Relaxed crystal structures

WRe7 (Fm-3m), relaxed in r2SCAN:
{"group": "Fm-3m", "cell": {"a": 7.811}, "sites": [["Re", "4a", 0, 0, 0], ["Re", "24d", 0, 0.25, 0.25], ["W", "4b", 0.5, 0.5, 0.5]]}

ReIr7 (Fm-3m), relaxed in r2SCAN:
{"group": "Fm-3m", "cell": {"a": 7.69}, "sites": [["Ir", "4a", 0, 0, 0], ["Ir", "24d", 0, 0.25, 0.25], ["Re", "4b", 0.5, 0.5, 0.5]]}

Ir31Cu (Pm-3m), no spin, relaxed in r2SCAN:
{"group": "Pm-3m", "cell": {"a": 7.674}, "sites": [["Cu", "1a", 0, 0, 0], ["Ir", "1b", 0.5, 0.5, 0.5], ["Ir", "3c", 0, 0.5, 0.5], ["Ir", "3d", 0.5, 0, 0], ["Ir", "12i", 0, 0.2508, 0.2508], ["Ir", "12j", 0.5, 0.2499, 0.2499]]}

CsK7 (Fm-3m), relaxed in r2SCAN:
{"group": "Fm-3m", "cell": {"a": 13.781}, "sites": [["K", "4a", 0, 0, 0], ["K", "24d", 0, 0.25, 0.25], ["Cs", "4b", 0.5, 0.5, 0.5]]}

Na7Li (Fm-3m), relaxed in r2SCAN:
{"group": "Fm-3m", "cell": {"a": 10.422}, "sites": [["Na", "4a", 0, 0, 0], ["Na", "24d", 0, 0.25, 0.25], ["Li", "4b", 0.5, 0.5, 0.5]]}

Na28Li4Cu (P4mm), no spin, relaxed in r2SCAN:
{"group": "P4mm", "cell": {"a": 10.418, "c": 10.439}, "sites": [["Cu", "1a", 0, 0, 0.3642], ["Na", "1a", 0, 0, -0.0002], ["Li", "1a", 0, 0, 0.6023], ["Na", "1b", 0.5, 0.5, -0.002], ["Li", "1b", 0.5, 0.5, 0.4978], ["Na", "2c", 0.5, 0, 0.4984], ["Li", "2c", 0.5, 0, 0.0104], ["Na", "4d", 0.2649, 0.2649, 0.0016], ["Na", "4d", 0.2088, 0.2088, 0.4938], ["Na", "4e", 0.2526, 0, 0.2302], ["Na", "4e", 0.2692, 0, 0.7784], ["Na", "4f", 0.2538, 0.5, 0.2683], ["Na", "4f", 0.2557, 0.5, 0.7289]]}

Re7Os (Fm-3m), relaxed in r2SCAN:
{"group": "Fm-3m", "cell": {"a": 7.768}, "sites": [["Re", "4a", 0, 0, 0], ["Re", "24d", 0, 0.25, 0.25], ["Os", "4b", 0.5, 0.5, 0.5]]}

K7Na (Fm-3m), relaxed in r2SCAN:
{"group": "Fm-3m", "cell": {"a": 13.16}, "sites": [["K", "4a", 0, 0, 0], ["K", "24d", 0, 0.25, 0.25], ["Na", "4b", 0.5, 0.5, 0.5]]}

KNa7 (Fm-3m), relaxed in r2SCAN:
{"group": "Fm-3m", "cell": {"a": 11.017}, "sites": [["Na", "4a", 0, 0, 0], ["Na", "24d", 0, 0.25, 0.25], ["K", "4b", 0.5, 0.5, 0.5]]}

TlPb7 (Fm-3m), relaxed in r2SCAN:
{"group": "Fm-3m", "cell": {"a": 9.967}, "sites": [["Pb", "4a", 0, 0, 0], ["Pb", "24d", 0, 0.25, 0.25], ["Tl", "4b", 0.5, 0.5, 0.5]]}

Na7Li (P4/mmm), relaxed in r2SCAN:
{"group": "P4/mmm", "cell": {"a": 5.695, "c": 8.729}, "sites": [["Li", "1a", 0, 0, 0], ["Na", "1b", 0, 0, 0.5], ["Na", "1c", 0.5, 0.5, 0], ["Na", "1d", 0.5, 0.5, 0.5], ["Na", "4i", 0, 0.5, 0.236]]}

Na7Li (P4/nmm), relaxed in r2SCAN:
{"group": "P4/nmm", "origin": 2, "cell": {"a": 3.759, "c": 40.161}, "sites": [["Li", "2c", 0.25, 0.25, 0.0185], ["Na", "2c", 0.25, 0.25, 0.9293], ["Na", "2c", 0.25, 0.25, 0.1369], ["Na", "2c", 0.25, 0.25, 0.7967], ["Na", "2c", 0.25, 0.25, 0.2696], ["Na", "2c", 0.25, 0.25, 0.6642], ["Na", "2c", 0.25, 0.25, 0.4017], ["Na", "2c", 0.25, 0.25, 0.5328]]}
